Relaxed point defects in Ge2As2Se5 (P-3m1)

Each is one defect in a periodic cell, named by the atoms that it adds and removes. Nearby atoms may have rearranged, and its site needn't be the most stable one. Unless it was free, the lattice is the bulk crystal's, which may come from another functional.

Pb in place of one As atom (As13Ge14PbSe35, charge -1), loosely relaxed in r2SCAN+rVV10:
63
Lattice="7.698 6.6667 0 -1.9245 10 0 0 0 15.819" pbc="T T T"
Ge 1.955 5.587 1.633
Ge 5.696 12.278 1.603
Ge 0.043 2.156 1.656
Ge 5.755 5.607 1.655
Ge -0.054 8.831 1.677
Ge 3.896 8.913 1.711
Ge 1.897 12.148 1.677
Se 5.769 14.379 3.14
Se 5.734 7.76 3.196
Se 0.024 11.082 3.179
Se 3.849 11.094 3.17
Se 0.005 4.416 3.308
Se 3.849 4.435 3.281
Se 1.922 7.711 3.266
As 1.66 3.414 4.905
As 3.849 6.43 5.002
As 0.143 6.767 5.027
As 5.752 10.131 5.215
As 3.715 13.207 5.234
Pb 5.763 16.621 5.211
As 2.109 9.936 5.27
Se 1.893 5.504 6.368
Se 3.981 8.87 6.543
Se 5.76 12.258 6.524
Se -0.04 2.552 6.583
Se 5.456 5.284 6.62
Se 0.366 8.733 6.628
Se 2.003 12.052 6.571
Se 5.785 7.766 9.311
Se -0.035 11.121 9.329
Se 5.718 14.494 9.335
Se 3.747 4.42 9.382
Se -0.029 4.525 9.399
Se 1.983 7.737 9.367
Se 3.857 11.134 9.384
As -0.002 0.071 10.675
As 3.823 6.746 10.725
As 1.982 3.405 10.794
As 0.055 6.67 10.823
As 1.972 10.104 10.792
As 5.776 10.113 10.778
As 3.932 13.421 10.794
Se 5.796 12.24 12.447
Se -0.047 2.225 12.547
Se 5.788 5.506 12.539
Se 1.915 5.569 12.475
Se 0.021 8.909 12.522
Se 3.843 8.884 12.482
Se 1.919 12.208 12.481
Ge 1.875 7.844 14.137
Ge 5.794 7.851 14.076
Ge 0 11.147 14.099
Ge 5.775 14.512 14.099
Ge 0.015 4.432 14.175
Ge 3.881 4.508 14.161
Ge 3.821 11.105 14.19
Se 5.736 9.934 15.746
Se 1.934 10.042 15.739
Se 3.877 13.304 15.745
Se 1.898 3.307 15.76
Se 0.015 6.649 15.773
Se 3.822 6.616 15.774
Se 5.773 16.64 15.807
